Relaxed crystal structures

LaIrGa2 (Cmcm), relaxed in r2SCAN:
{"group": "Cmcm", "cell": {"a": 4.213, "b": 10.607, "c": 7.299}, "sites": [["La", "4c", 0, 0.0636, 0.25], ["Ir", "4c", 0, 0.7875, 0.25], ["Ga", "8f", 0, 0.3395, 0.055]]}

YPdGa2 (Cmcm), relaxed in PBEsol:
{"group": "Cmcm", "cell": {"a": 4.372, "b": 10.04, "c": 6.525}, "sites": [["Y", "4c", 0, 0.088, 0.25], ["Pd", "4c", 0, 0.7989, 0.25], ["Ga", "8f", 0, 0.372, 0.0536]]}

YPtGa2 (Cmcm), relaxed in r2SCAN:
{"group": "Cmcm", "cell": {"a": 4.365, "b": 10.133, "c": 6.627}, "sites": [["Y", "4c", 0, 0.0859, 0.25], ["Pt", "4c", 0, 0.7971, 0.25], ["Ga", "8f", 0, 0.3695, 0.0536]]}

ScRhGa2 (Cmcm), relaxed in r2SCAN:
{"group": "Cmcm", "cell": {"a": 4.211, "b": 9.622, "c": 6.518}, "sites": [["Sc", "4c", 0, 0.0808, 0.25], ["Rh", "4c", 0, 0.7981, 0.25], ["Ga", "8f", 0, 0.3673, 0.051]]}

YPt2Ga (Cmcm), relaxed in r2SCAN:
{"group": "Cmcm", "cell": {"a": 3.824, "b": 10.452, "c": 7.211}, "sites": [["Y", "4c", 0, 0.0509, 0.25], ["Ga", "4c", 0, 0.7673, 0.25], ["Pt", "8f", 0, 0.3654, 0.0515]]}

ScPt2Ga (Cmcm), relaxed in r2SCAN:
{"group": "Cmcm", "cell": {"a": 3.461, "b": 10.631, "c": 7.199}, "sites": [["Sc", "4c", 0, 0.0338, 0.25], ["Ga", "4c", 0, 0.7564, 0.25], ["Pt", "8f", 0, 0.3726, 0.0476]]}

Pt2HfGa (Cmcm), relaxed in r2SCAN:
{"group": "Cmcm", "cell": {"a": 3.531, "b": 10.55, "c": 7.131}, "sites": [["Hf", "4c", 0, 0.0374, 0.25], ["Ga", "4c", 0, 0.7588, 0.25], ["Pt", "8f", 0, 0.3732, 0.0487]]}

LuPt2Ga (Cmcm), relaxed in r2SCAN:
{"group": "Cmcm", "cell": {"a": 3.676, "b": 10.523, "c": 7.212}, "sites": [["Lu", "4c", 0, 0.0432, 0.25], ["Ga", "4c", 0, 0.7626, 0.25], ["Pt", "8f", 0, 0.3685, 0.0495]]}

ScPt2Ga (P63/mmc), relaxed in r2SCAN:
{"group": "P6_3/mmc", "cell": {"a": 4.262, "c": 8.672}, "sites": [["Sc", "2c", "1/3", "2/3", 0.25], ["Ga", "2a", 0, 0, 0], ["Pt", "4f", "1/3", "2/3", 0.5894]]}

ScPt2Ga (Pnma), relaxed in r2SCAN:
{"group": "Pnma", "cell": {"a": 6.773, "b": 7.138, "c": 5.56}, "sites": [["Sc", "4c", 0.0225, 0.25, 0.1567], ["Ga", "4c", 0.3908, 0.25, 0.8573], ["Pt", "8d", 0.2031, 0.0492, 0.5692]]}
